Relaxed structures from a DFT study of O2 on Se's site in free-standing monolayer 1T-SnSe2

They can include metastable forms and reference structures, such as a clean host or a free molecule. Learned potentials proposed many of the starting structures, and made any amorphous part.

A slab (O2Se71Sn36, charge +1, net moment 1 μB), relaxed in r2SCAN+rVV10:
109
Lattice="22.8928 0 0 -11.4464 19.8258 0 0 0 19" pbc="T T F"
Se 2.001 1.092 7.737
Se -0.013 4.475 7.741
Se 17.127 1.124 7.848
Se 3.841 4.433 7.815
Se 7.576 17.568 7.848
Se 20.998 1.006 7.905
Se 5.773 1.11 7.853
Se 9.558 1.115 7.906
Se 13.343 1.123 7.902
Se 7.657 4.422 7.894
Se 11.468 4.422 7.938
Se 19.113 4.383 7.921
Se -1.929 7.721 7.925
Se 1.918 7.733 7.875
Se 5.743 7.722 7.898
Se 9.566 7.721 7.939
Se -0.016 11.01 7.935
Se 3.817 11.01 7.919
Se 7.644 11.002 7.923
Se -1.925 14.307 7.943
Se 1.893 14.307 7.916
Se 5.712 14.292 7.904
Se 9.549 14.288 7.909
Se -7.645 17.595 7.918
Se -3.82 17.616 7.915
Se -0.011 17.624 7.914
Se 3.787 17.615 7.885
Se 15.284 4.414 7.95
Se 13.374 7.719 7.978
Se 17.183 7.703 7.983
Se -3.831 11.008 7.98
Se 11.465 11.023 7.974
Se 15.264 11.025 8.005
Se -5.738 14.31 7.975
Se 13.344 14.357 8.004
Se 11.401 17.726 8.063
Sn 1.842 3.303 9.296
Sn 7.533 19.814 9.342
Sn 3.881 0.018 9.412
Sn 15.221 0 9.449
Sn -1.733 3.243 9.404
Sn 5.707 3.323 9.429
Sn 0.012 6.616 9.425
Sn 3.814 6.591 9.436
Sn 9.502 16.469 9.422
Sn 7.652 0.008 9.473
Sn 11.442 0.002 9.492
Sn 0.17 0.272 9.451
Sn 9.543 3.315 9.496
Sn 13.373 3.315 9.515
Sn 17.223 3.308 9.496
Sn -3.78 6.563 9.525
Sn 7.638 6.613 9.49
Sn 11.462 6.613 9.536
Sn 15.283 6.604 9.549
Sn -1.907 9.907 9.535
Sn 1.904 9.906 9.491
Sn 5.718 9.898 9.497
Sn 9.548 9.912 9.528
Sn -3.819 13.216 9.549
Sn -0.011 13.21 9.511
Sn 3.795 13.203 9.494
Sn 7.614 13.191 9.483
Sn 11.456 13.222 9.55
Sn -5.724 16.531 9.515
Sn -1.917 16.521 9.499
Sn 1.884 16.511 9.484
Sn 5.677 16.498 9.456
Sn -5.711 9.901 9.575
Sn 13.367 9.914 9.566
Sn -7.631 13.234 9.58
Sn -9.55 16.586 9.576
O 0.111 2.306 10.086
Se 3.723 2.234 10.946
Se 19.222 2.135 10.999
Se 7.599 2.217 11.039
Se -1.8 5.386 11.029
Se 1.871 5.423 10.964
Se 5.71 5.502 11.033
Se 5.701 18.714 11.028
Se -5.702 18.76 11.049
Se -9.457 18.885 11.048
Se 11.457 2.201 11.075
Se 15.318 2.173 11.058
Se 9.536 5.509 11.083
Se 13.373 5.496 11.116
Se 17.213 5.468 11.114
Se -3.777 8.76 11.123
Se 0.015 8.775 11.068
Se 3.803 8.774 11.056
Se 7.626 8.812 11.083
Se 11.445 8.817 11.125
Se 15.274 8.8 11.147
Se -5.715 12.119 11.147
Se -1.901 12.111 11.112
Se 1.906 12.103 11.081
Se 5.718 12.115 11.076
Se 9.52 12.144 11.097
Se -3.818 15.44 11.101
Se -0.005 15.424 11.079
Se 3.803 15.416 11.058
Se 7.603 15.441 11.059
Se -7.64 15.472 11.133
Se 11.392 15.484 11.114
Se -1.9 18.733 11.069
Se 1.916 18.725 11.06
Se 13.344 12.136 11.151
O 10.506 19.656 11.157
Se 9.131 18.605 11.263

A slab (O2Se71Sn36, charge +1, net moment 1 μB), relaxed in r2SCAN+rVV10:
109
Lattice="22.8928 0 0 -11.4464 19.8258 0 0 0 19" pbc="T T F"
Se 0 5.256 7.606
Se 1.93 1.021 8.048
Se 20.962 1.023 8.048
Se 5.701 1.079 8.144
Se 17.191 1.08 8.144
Se 3.62 4.359 8.086
Se 7.577 4.386 8.119
Se 11.447 4.39 8.146
Se 15.316 4.387 8.123
Se 19.268 4.357 8.092
Se 5.694 7.705 8.107
Se 9.532 7.695 8.129
Se 13.364 7.695 8.133
Se 17.2 7.705 8.116
Se -1.918 7.856 8.123
Se 1.919 7.862 8.12
Se 11.448 17.589 8.14
Se 9.529 1.092 8.178
Se 13.362 1.092 8.177
Se 7.621 11.007 8.156
Se 11.449 10.997 8.152
Se 15.275 11.006 8.164
Se -3.809 11.057 8.195
Se -0.001 11.071 8.234
Se 3.81 11.06 8.187
Se -5.722 14.32 8.2
Se -1.909 14.34 8.232
Se 1.907 14.34 8.228
Se 5.723 14.322 8.191
Se 9.539 14.298 8.168
Se 13.358 14.298 8.173
Se -7.63 17.585 8.163
Se -3.824 17.623 8.203
Se -0.001 17.631 8.216
Se 3.822 17.624 8.198
Se 7.631 17.587 8.158
O 0 3.683 8.439
Sn -0.001 0.042 9.649
Sn -3.77 6.562 9.631
Sn 3.771 6.565 9.624
Sn -1.751 3.086 9.699
Sn 1.75 3.089 9.694
Sn 5.637 3.29 9.671
Sn 9.513 3.301 9.722
Sn 13.379 3.301 9.724
Sn 17.255 3.289 9.674
Sn 7.606 6.59 9.681
Sn 11.447 6.592 9.708
Sn 15.288 6.589 9.688
Sn -5.715 9.897 9.732
Sn 5.716 9.898 9.722
Sn 9.535 9.891 9.716
Sn 13.359 9.89 9.721
Sn 11.447 13.193 9.739
Sn 9.56 16.511 9.735
Sn 13.333 16.511 9.739
Sn -7.637 19.779 9.712
Sn 7.636 19.779 9.71
Sn 7.618 0.007 9.762
Sn 11.446 0.015 9.775
Sn 15.274 0.006 9.76
Sn 0.003 6.79 9.778
Sn -1.925 10.001 9.799
Sn 1.928 10.003 9.794
Sn -3.832 13.246 9.798
Sn 3.833 13.247 9.79
Sn 7.639 13.206 9.751
Sn 15.254 13.205 9.76
Sn 0 13.269 9.818
Sn -5.734 16.517 9.777
Sn -1.915 16.547 9.8
Sn 1.914 16.547 9.796
Sn 5.734 16.517 9.77
O -0.002 2.087 10.439
Se -1.775 5.356 11.149
Se 1.779 5.357 11.147
Se 5.642 5.481 11.233
Se 17.251 5.479 11.24
Se 3.689 2.17 11.277
Se 7.554 2.228 11.292
Se 11.445 2.228 11.316
Se 15.337 2.225 11.293
Se 19.202 2.167 11.28
Se 9.509 5.501 11.279
Se 13.382 5.499 11.282
Se -3.781 8.739 11.285
Se 3.785 8.741 11.279
Se 7.607 8.771 11.285
Se 11.445 8.782 11.294
Se 15.286 8.77 11.292
Se -5.728 12.09 11.342
Se 5.729 12.09 11.334
Se 9.538 12.082 11.315
Se 13.353 12.081 11.32
Se -7.658 15.428 11.338
Se 7.657 15.427 11.331
Se 11.445 15.403 11.324
Se -5.751 18.736 11.333
Se 5.751 18.733 11.329
Se -9.593 18.79 11.28
Se 9.591 18.788 11.278
Se 0.002 8.859 11.384
Se -1.916 12.149 11.394
Se 1.919 12.15 11.39
Se -3.831 15.438 11.374
Se 3.832 15.438 11.368
Se 0.001 15.458 11.388
Se -1.922 18.756 11.359
Se 1.922 18.755 11.357

A slab (O2Se71Sn36, charge +2), relaxed in HSE06:
109
Lattice="22.9362 0 0 -11.4681 19.8634 0 0 0 19" pbc="T T F"
Se -7.67 17.554 7.529
Se 20.956 1.068 7.606
Se 5.743 1.197 7.622
Se 13.349 14.168 7.58
Se -3.793 17.646 7.631
Se 9.578 1.143 7.683
Se 13.378 1.118 7.728
Se 17.172 1.104 7.702
Se 11.493 4.438 7.739
Se 15.289 4.422 7.723
Se 19.101 4.43 7.659
Se 0.041 4.483 7.656
Se 7.737 4.506 7.659
Se -1.917 7.744 7.715
Se 17.197 7.72 7.719
Se -3.827 11.027 7.726
Se 15.288 10.984 7.711
Se -5.746 14.306 7.67
Se -1.902 14.335 7.715
Se 3.834 17.648 7.748
Se 0.019 17.659 7.713
Se 1.865 1.114 7.815
Se 1.942 7.725 7.796
Se 5.717 7.71 7.85
Se 9.552 7.749 7.804
Se 13.369 7.723 7.752
Se 0.017 11.029 7.761
Se 3.834 11.026 7.823
Se 7.637 11.032 7.846
Se 11.435 11.007 7.784
Se 1.928 14.336 7.769
Se 5.742 14.335 7.809
Se 9.552 14.359 7.808
Se 7.657 17.627 7.757
Se 3.765 4.329 7.924
Se 11.529 17.767 7.888
Sn -7.527 19.724 8.869
Sn 13.325 16.275 9.017
Sn 5.908 3.477 9.14
Sn -1.892 3.308 9.153
Sn 15.306 13.174 9.228
Sn -5.676 16.51 9.176
Sn -3.748 19.853 9.19
Sn 15.283 0 9.296
Sn 19.057 0.004 9.26
Sn 9.61 3.332 9.279
Sn 13.404 3.318 9.305
Sn 17.218 3.32 9.261
Sn 11.483 6.631 9.338
Sn 15.299 6.617 9.299
Sn 19.114 6.607 9.265
Sn -0.028 6.664 9.287
Sn -1.912 9.938 9.302
Sn 13.379 9.912 9.319
Sn 17.21 9.906 9.293
Sn -3.802 13.223 9.275
Sn 0.008 13.238 9.315
Sn 11.412 13.187 9.336
Sn -1.883 16.542 9.254
Sn 1.922 16.551 9.311
Sn 5.728 16.554 9.343
Sn 0.029 19.858 9.28
Sn 22.755 0.281 9.36
Sn 1.631 3.285 9.401
Sn 3.788 6.61 9.419
Sn 7.663 6.682 9.377
Sn 1.908 9.94 9.367
Sn 5.72 9.937 9.413
Sn 9.548 9.931 9.397
Sn 3.819 13.245 9.373
Sn 7.633 13.252 9.393
Sn 9.55 16.589 9.369
O -0.196 2.312 9.977
Se -7.717 15.595 10.711
Se -5.695 18.78 10.669
Se 7.545 2.202 10.767
Se 19.188 2.227 10.782
Se -1.887 5.445 10.796
Se 17.218 5.511 10.843
Se -5.748 12.171 10.839
Se 13.403 12.178 10.844
Se -3.846 15.462 10.806
Se 11.535 15.472 10.839
Se -1.918 18.772 10.811
Se 11.449 2.198 10.857
Se 15.317 2.211 10.853
Se 1.806 5.502 10.932
Se 5.738 5.458 10.917
Se 9.549 5.495 10.886
Se 13.39 5.513 10.881
Se -3.817 8.811 10.854
Se -0.028 8.828 10.89
Se 11.486 8.829 10.923
Se 15.3 8.832 10.87
Se -1.924 12.146 10.868
Se 1.893 12.147 10.92
Se -0.018 15.462 10.861
Se 3.815 15.466 10.911
Se 7.66 15.488 10.935
Se 1.905 18.767 10.866
Se 5.723 18.783 10.87
Se 9.507 18.879 10.876
Se 3.797 8.811 10.967
Se 7.642 8.827 10.979
Se 9.559 12.146 10.959
Se 5.724 12.152 10.964
O -10.449 19.591 10.966
Se -8.778 19.852 11.271
Se 2.989 2.295 11.471

A slab (O2Se71Sn36, charge +1, net moment 1 μB), relaxed in HSE06:
109
Lattice="22.9362 0 0 -11.4681 19.8634 0 0 0 19" pbc="T T F"
Se 1.993 1.089 7.722
Se -0.007 4.489 7.714
Se 5.774 1.107 7.839
Se 17.159 1.129 7.778
Se 3.842 4.434 7.795
Se 1.922 7.748 7.849
Se 9.567 14.241 7.776
Se 5.727 14.32 7.847
Se 7.611 17.619 7.768
Se 3.792 17.652 7.832
Se 21.062 1.018 7.873
Se 9.566 1.108 7.879
Se 13.361 1.119 7.855
Se 7.661 4.419 7.864
Se 11.48 4.421 7.89
Se 15.31 4.42 7.89
Se 19.151 4.394 7.874
Se -1.927 7.739 7.888
Se 5.744 7.725 7.862
Se 9.575 7.721 7.886
Se 13.397 7.726 7.92
Se 17.215 7.721 7.929
Se -3.833 11.035 7.943
Se -0.013 11.034 7.907
Se 3.822 11.029 7.883
Se 7.646 11 7.86
Se 11.491 11.027 7.908
Se -5.747 14.343 7.945
Se -1.929 14.338 7.921
Se 1.896 14.336 7.883
Se 13.369 14.381 7.946
Se -7.662 17.632 7.893
Se -3.832 17.648 7.898
Se -0.017 17.652 7.884
Se 15.294 11.046 7.953
Se 11.404 17.781 8.029
Sn 19.016 0.004 9.247
Sn 9.52 16.398 9.22
Sn 1.844 3.316 9.265
Sn 3.882 0.017 9.384
Sn 7.663 0.005 9.442
Sn 11.462 0 9.442
Sn 15.251 0.005 9.379
Sn 0.167 0.299 9.441
Sn -1.741 3.269 9.353
Sn 5.715 3.325 9.396
Sn 9.557 3.316 9.444
Sn 13.392 3.319 9.443
Sn 17.247 3.323 9.421
Sn 0.012 6.635 9.385
Sn 3.821 6.601 9.397
Sn 7.649 6.616 9.433
Sn 5.727 9.906 9.439
Sn 9.565 9.915 9.446
Sn 3.804 13.227 9.438
Sn 7.623 13.189 9.39
Sn 1.89 16.544 9.432
Sn 5.692 16.538 9.372
Sn -3.792 6.582 9.459
Sn 11.479 6.617 9.464
Sn 15.309 6.615 9.477
Sn -5.724 9.92 9.51
Sn -1.912 9.929 9.487
Sn 1.908 9.926 9.45
Sn 13.393 9.922 9.494
Sn -3.827 13.241 9.508
Sn -0.011 13.236 9.472
Sn 11.491 13.222 9.465
Sn -7.647 13.254 9.516
Sn -9.574 16.609 9.512
Sn -5.738 16.561 9.481
Sn -1.922 16.552 9.467
O 0.103 2.326 10.041
Se 19.25 2.143 10.918
Se 3.722 2.238 10.901
Se 1.872 5.44 10.914
Se 7.672 15.509 10.92
Se 5.735 18.747 10.925
Se 7.614 2.219 10.988
Se 11.484 2.205 11.004
Se 15.352 2.179 10.968
Se -1.813 5.406 10.964
Se 5.722 5.514 10.977
Se 9.556 5.517 11.011
Se 13.398 5.504 11.029
Se 17.243 5.481 11.028
Se -3.792 8.776 11.049
Se 0.012 8.797 11.01
Se 3.815 8.796 10.996
Se 7.646 8.829 11.003
Se 11.464 8.83 11.035
Se 1.916 12.13 11.021
Se 5.741 12.147 10.995
Se 9.537 12.166 10.986
Se 3.833 15.449 10.98
Se 0.005 15.452 11.023
Se 11.374 15.515 10.986
Se -5.721 18.791 11.004
Se -1.901 18.768 11.017
Se 1.931 18.761 10.985
Se -9.492 18.91 10.992
Se 15.3 8.813 11.063
Se -5.734 12.137 11.076
Se -1.905 12.133 11.055
Se 13.365 12.152 11.065
Se -7.671 15.492 11.065
Se -3.828 15.463 11.05
O 10.523 19.704 11.158
Se 9.087 18.784 11.286

A slab (O2Se71Sn36), relaxed in HSE06:
109
Lattice="22.9362 0 0 -11.4681 19.8634 0 0 0 19" pbc="T T F"
Se -0.016 4.478 7.736
Se 1.992 1.082 7.762
Se 3.844 4.439 7.809
Se 5.774 1.108 7.852
Se 9.574 1.114 7.892
Se 13.381 1.116 7.911
Se 17.19 1.102 7.914
Se 7.667 4.434 7.883
Se 11.492 4.432 7.927
Se 15.32 4.416 7.949
Se 19.143 4.389 7.916
Se -1.93 7.736 7.903
Se 1.921 7.748 7.864
Se 5.753 7.747 7.897
Se 9.581 7.751 7.943
Se -0.013 11.031 7.923
Se 3.825 11.035 7.928
Se -1.929 14.332 7.936
Se 1.901 14.332 7.926
Se -7.654 17.621 7.936
Se -3.829 17.642 7.909
Se -0.013 17.648 7.906
Se 3.797 17.641 7.914
Se 7.599 17.604 7.946
Se 21.018 0.997 7.958
Se 13.397 7.743 7.971
Se 17.211 7.724 7.96
Se -3.837 11.032 7.963
Se 7.661 11.05 7.963
Se 11.481 11.065 8.005
Se 15.289 11.052 8.001
Se -5.751 14.337 7.978
Se 5.728 14.323 7.955
Se 9.568 14.355 8.007
Se 13.364 14.384 8.036
Se 11.426 17.756 8.129
Sn 1.837 3.304 9.285
Sn 3.888 0.012 9.412
Sn 7.667 0.006 9.447
Sn -1.742 3.24 9.397
Sn 5.717 3.329 9.405
Sn 0.01 6.623 9.394
Sn 3.82 6.602 9.411
Sn 11.463 0.001 9.465
Sn 0.159 0.274 9.487
Sn 9.561 3.324 9.462
Sn 13.401 3.32 9.492
Sn 17.265 3.308 9.501
Sn -3.793 6.57 9.48
Sn 7.652 6.628 9.464
Sn 11.481 6.628 9.508
Sn 15.312 6.615 9.518
Sn -5.726 9.918 9.539
Sn -1.912 9.922 9.498
Sn 1.908 9.923 9.47
Sn 5.73 9.922 9.493
Sn 9.564 9.941 9.534
Sn -3.827 13.239 9.525
Sn -0.01 13.234 9.49
Sn 3.807 13.23 9.501
Sn 7.63 13.235 9.541
Sn 1.891 16.547 9.476
Sn 5.695 16.539 9.5
Sn -5.733 16.563 9.507
Sn -1.919 16.553 9.477
Sn 7.554 19.844 9.468
Sn 3.785 19.856 9.473
Sn 13.39 9.937 9.555
Sn -7.65 13.26 9.57
Sn 11.479 13.262 9.594
Sn 9.535 16.533 9.552
Sn -9.565 16.619 9.598
O 0.117 2.326 10.074
Se 3.74 2.25 10.916
Se 1.876 5.436 10.925
Se 7.618 2.224 10.993
Se 11.469 2.21 11.029
Se 15.327 2.199 11.042
Se 19.249 2.201 11.015
Se -1.803 5.41 10.983
Se 5.722 5.514 10.991
Se 9.552 5.517 11.04
Se 0.01 8.79 11.02
Se 3.803 8.78 11.02
Se -0.013 15.448 11.044
Se -5.694 18.801 11.022
Se -1.91 18.772 11.027
Se 1.878 18.764 11.037
Se -9.438 18.923 11.045
Se 13.392 5.512 11.07
Se 17.242 5.499 11.07
Se -3.785 8.772 11.066
Se 7.637 8.817 11.059
Se 11.47 8.823 11.097
Se 15.309 8.812 11.102
Se -5.719 12.132 11.107
Se -1.906 12.126 11.067
Se 1.898 12.118 11.051
Se 5.71 12.114 11.077
Se 9.543 12.147 11.116
Se 13.39 12.14 11.139
Se 3.788 15.439 11.057
Se 7.585 15.445 11.109
Se -7.633 15.494 11.118
Se -3.817 15.463 11.065
Se 5.634 18.749 11.059
Se 11.465 15.482 11.154
O 10.527 19.721 11.158
Se 9.164 18.644 11.264

A slab (O2Se71Sn36, charge -1, net moment 1 μB), relaxed in r2SCAN+rVV10:
109
Lattice="22.8928 0 0 -11.4464 19.8258 0 0 0 19" pbc="T T F"
Se 1.947 1.09 7.587
Se 20.945 1.09 7.588
Se -0.001 4.465 7.582
Se 3.854 4.441 7.693
Se 19.038 4.441 7.695
Se 11.446 17.594 7.702
Se 5.762 1.116 7.766
Se 9.538 1.12 7.838
Se 13.354 1.12 7.838
Se 17.13 1.116 7.766
Se 7.638 4.408 7.816
Se 11.446 4.418 7.845
Se 15.255 4.409 7.817
Se 5.718 7.735 7.814
Se 9.549 7.729 7.838
Se 13.344 7.729 7.839
Se 17.174 7.735 7.816
Se -1.93 7.757 7.762
Se 1.929 7.758 7.761
Se -3.821 11.025 7.837
Se 0 11.04 7.825
Se 3.82 11.025 7.835
Se 7.63 11.029 7.844
Se 11.446 11.017 7.84
Se 15.262 11.029 7.846
Se -5.729 14.33 7.839
Se -1.9 14.337 7.847
Se 1.899 14.337 7.846
Se 5.728 14.331 7.838
Se 9.527 14.333 7.82
Se 13.366 14.333 7.821
Se -7.614 17.601 7.77
Se -3.806 17.631 7.829
Se 0 17.627 7.848
Se 3.805 17.631 7.829
Se 7.614 17.601 7.769
Sn 0 0.035 9.12
Sn -1.891 3.308 9.112
Sn 1.891 3.308 9.11
Sn 3.809 0.018 9.289
Sn 19.083 0.018 9.289
Sn -3.793 6.598 9.35
Sn 0 6.614 9.282
Sn 3.792 6.598 9.348
Sn 7.624 0.014 9.396
Sn 11.446 0.015 9.425
Sn 15.268 0.014 9.396
Sn 5.691 3.31 9.35
Sn 9.529 3.318 9.414
Sn 13.363 3.318 9.415
Sn 17.202 3.31 9.352
Sn 7.621 6.616 9.397
Sn 11.446 6.62 9.418
Sn 15.272 6.616 9.399
Sn -5.719 9.918 9.414
Sn -1.905 9.92 9.392
Sn 1.905 9.921 9.391
Sn 5.719 9.918 9.412
Sn 9.537 9.928 9.418
Sn 13.355 9.927 9.419
Sn -7.636 13.239 9.417
Sn -3.817 13.23 9.424
Sn 0 13.229 9.421
Sn 3.817 13.23 9.423
Sn 7.636 13.239 9.415
Sn 11.446 13.243 9.401
Sn -5.727 16.541 9.397
Sn -1.91 16.536 9.423
Sn 1.909 16.536 9.423
Sn 5.727 16.541 9.397
Sn -9.549 16.568 9.357
Sn 9.549 16.568 9.357
O 0 2.218 10.045
Se 3.679 2.228 10.839
Se 19.213 2.227 10.84
Se -1.848 5.399 10.836
Se 1.848 5.399 10.835
Se -9.615 18.853 10.845
Se 9.614 18.853 10.845
Se 5.679 5.496 10.94
Se 17.213 5.496 10.942
Se 0 8.786 10.936
Se 11.446 15.483 10.948
Se -5.755 18.758 10.942
Se 5.755 18.757 10.942
Se 7.582 2.22 10.964
Se 11.446 2.23 10.998
Se 15.31 2.22 10.964
Se 9.534 5.516 10.989
Se 13.358 5.516 10.99
Se -3.793 8.78 10.962
Se 3.793 8.78 10.96
Se 7.623 8.824 10.988
Se 11.446 8.825 10.995
Se 15.269 8.824 10.99
Se -5.735 12.122 10.998
Se -1.899 12.109 10.991
Se 1.899 12.109 10.991
Se 5.734 12.122 10.996
Se 9.536 12.135 10.991
Se 13.356 12.135 10.992
Se 0 15.433 10.999
Se -7.658 15.475 10.967
Se -3.828 15.45 10.994
Se 3.827 15.45 10.993
Se 7.657 15.474 10.966
Se -1.929 18.741 10.994
Se 1.929 18.74 10.994
O 0.001 2.227 11.418

A slab (O2Se71Sn36, charge -1, net moment 1 μB), relaxed in r2SCAN+rVV10:
109
Lattice="22.8928 0 0 -11.4464 19.8258 0 0 0 19" pbc="T T F"
Se 1.941 1.084 7.583
Se 20.941 1.083 7.583
Se -0.005 4.454 7.585
Se 3.846 4.43 7.692
Se 19.037 4.43 7.692
Se 11.442 17.585 7.688
Se 5.756 1.107 7.759
Se 9.533 1.109 7.828
Se 13.35 1.109 7.828
Se 17.126 1.107 7.759
Se 7.631 4.397 7.806
Se 11.442 4.406 7.831
Se 15.252 4.397 7.807
Se -1.933 7.745 7.761
Se 1.923 7.745 7.76
Se 5.71 7.723 7.806
Se 9.543 7.718 7.821
Se 13.341 7.718 7.822
Se 17.173 7.723 7.807
Se -3.823 11.014 7.828
Se -0.005 11.029 7.82
Se 3.813 11.014 7.827
Se 7.624 11.019 7.828
Se 11.442 11.007 7.82
Se 15.26 11.018 7.829
Se -5.732 14.321 7.826
Se -1.904 14.327 7.838
Se 1.894 14.327 7.838
Se 5.722 14.321 7.825
Se 9.521 14.324 7.803
Se 13.362 14.324 7.803
Se -7.618 17.593 7.757
Se -3.81 17.621 7.819
Se -0.005 17.617 7.838
Se 3.8 17.621 7.819
Se 7.608 17.593 7.757
Sn -0.005 0.023 9.11
Sn -1.894 3.297 9.113
Sn 1.885 3.298 9.113
Sn 3.804 0.007 9.281
Sn 19.079 0.007 9.282
Sn 5.686 3.3 9.345
Sn 17.198 3.3 9.345
Sn -3.797 6.588 9.346
Sn -0.005 6.604 9.285
Sn 3.788 6.588 9.346
Sn -9.553 16.557 9.342
Sn 9.543 16.557 9.342
Sn 7.619 0.004 9.387
Sn 11.442 0.005 9.415
Sn 15.264 0.004 9.387
Sn 9.525 3.308 9.402
Sn 13.359 3.308 9.403
Sn 7.616 6.606 9.384
Sn 11.442 6.61 9.4
Sn 15.267 6.606 9.386
Sn -1.91 9.91 9.388
Sn 1.9 9.91 9.387
Sn 5.714 9.908 9.401
Sn 9.532 9.917 9.399
Sn 13.351 9.917 9.399
Sn 17.169 9.908 9.402
Sn -3.822 13.22 9.414
Sn -0.005 13.219 9.414
Sn 3.812 13.22 9.413
Sn 7.631 13.228 9.399
Sn 11.441 13.232 9.382
Sn 15.252 13.228 9.4
Sn -5.732 16.531 9.385
Sn -1.914 16.526 9.414
Sn 1.905 16.526 9.414
Sn 5.722 16.53 9.385
O -0.005 2.205 10.045
Se 3.676 2.215 10.836
Se 19.208 2.216 10.836
Se -1.854 5.388 10.837
Se 1.844 5.389 10.837
Se -9.619 18.839 10.833
Se 9.61 18.84 10.834
Se 5.677 5.487 10.934
Se 17.206 5.486 10.935
Se -0.005 8.778 10.935
Se 11.441 15.471 10.931
Se -5.76 18.746 10.932
Se 5.751 18.746 10.932
Se 7.578 2.21 10.955
Se 11.441 2.221 10.986
Se 15.305 2.21 10.955
Se 9.53 5.507 10.975
Se 13.352 5.507 10.976
Se -3.8 8.772 10.955
Se 3.79 8.772 10.955
Se 7.621 8.815 10.974
Se 11.441 8.815 10.976
Se 15.262 8.815 10.975
Se -5.741 12.112 10.985
Se -1.905 12.1 10.984
Se 1.895 12.1 10.984
Se 5.732 12.112 10.984
Se 9.532 12.124 10.972
Se 13.351 12.125 10.973
Se -3.834 15.44 10.983
Se -0.005 15.424 10.991
Se 3.824 15.44 10.983
Se -7.663 15.463 10.952
Se 7.654 15.463 10.952
Se -1.934 18.73 10.984
Se 1.924 18.73 10.984
O -0.005 2.202 11.417

A slab (O2Se71Sn36, charge -1, net moment 1 μB), relaxed in r2SCAN+rVV10:
109
Lattice="22.8928 0 0 -11.4464 19.8258 0 0 0 19" pbc="T T F"
Se 1.957 1.074 7.587
Se 20.956 1.073 7.583
Se 0.01 4.445 7.585
Se 3.863 4.421 7.697
Se 19.049 4.422 7.693
Se 11.457 17.575 7.694
Se 5.772 1.098 7.768
Se 9.546 1.101 7.839
Se 13.363 1.101 7.836
Se 17.139 1.098 7.762
Se 7.646 4.389 7.817
Se 11.455 4.398 7.843
Se 15.264 4.39 7.814
Se -1.919 7.738 7.763
Se 1.938 7.737 7.763
Se 5.726 7.715 7.814
Se 9.557 7.71 7.834
Se 13.354 7.71 7.834
Se 17.185 7.716 7.814
Se -3.81 11.007 7.836
Se 0.009 11.021 7.825
Se 3.829 11.006 7.833
Se 7.639 11.009 7.838
Se 11.456 10.998 7.833
Se 15.273 11.011 7.841
Se -5.719 14.312 7.838
Se -1.891 14.319 7.847
Se 1.908 14.319 7.844
Se 5.737 14.312 7.832
Se 9.536 14.314 7.812
Se 13.377 14.314 7.815
Se -7.603 17.583 7.767
Se -3.797 17.612 7.83
Se 0.008 17.608 7.847
Se 3.814 17.612 7.824
Se 7.623 17.583 7.761
Sn 0.009 0.015 9.113
Sn -1.881 3.289 9.111
Sn 1.9 3.289 9.115
Sn 3.818 -0.001 9.289
Sn 19.093 -0.002 9.283
Sn 17.212 3.291 9.349
Sn -3.783 6.579 9.349
Sn 0.009 6.596 9.285
Sn 9.558 16.549 9.348
Sn 5.7 3.291 9.354
Sn 9.539 3.3 9.414
Sn 13.373 3.3 9.412
Sn 3.802 6.579 9.35
Sn 7.63 6.598 9.396
Sn 11.456 6.602 9.413
Sn 15.281 6.598 9.394
Sn -5.71 9.9 9.411
Sn -1.896 9.902 9.392
Sn 1.914 9.902 9.391
Sn 5.728 9.9 9.409
Sn 9.546 9.909 9.411
Sn 13.365 9.909 9.413
Sn -7.627 13.22 9.413
Sn -3.808 13.211 9.424
Sn 0.009 13.21 9.421
Sn 3.826 13.211 9.419
Sn 7.645 13.22 9.408
Sn 11.456 13.224 9.394
Sn -9.539 16.548 9.351
Sn -5.718 16.522 9.397
Sn -1.9 16.517 9.424
Sn 1.919 16.517 9.42
Sn 5.736 16.522 9.39
Sn -3.813 19.821 9.398
Sn 0.009 19.822 9.424
Sn 3.831 19.821 9.392
O 0.006 2.199 10.045
Se 3.688 2.208 10.842
Se 19.223 2.207 10.836
Se -1.839 5.378 10.837
Se 1.857 5.38 10.839
Se -9.607 18.832 10.84
Se 9.623 18.832 10.837
Se 5.689 5.478 10.942
Se 17.222 5.477 10.94
Se 0.01 8.769 10.937
Se 11.455 15.464 10.94
Se -5.747 18.738 10.943
Se 5.766 18.738 10.936
Se 7.591 2.202 10.965
Se 11.457 2.212 10.997
Se 15.321 2.201 10.961
Se 9.544 5.498 10.987
Se 13.368 5.497 10.986
Se -3.784 8.762 10.961
Se 3.803 8.763 10.96
Se 7.634 8.806 10.985
Se 11.456 8.807 10.989
Se 15.277 8.805 10.985
Se -5.726 12.103 10.996
Se -1.889 12.09 10.991
Se 1.91 12.091 10.989
Se 5.745 12.104 10.991
Se 9.545 12.117 10.983
Se 13.365 12.116 10.986
Se -3.819 15.431 10.994
Se 0.01 15.414 10.999
Se 3.838 15.431 10.989
Se -7.65 15.455 10.964
Se 7.667 15.455 10.958
Se -1.919 18.722 10.994
Se 1.939 18.721 10.991
O 0 2.2 11.417
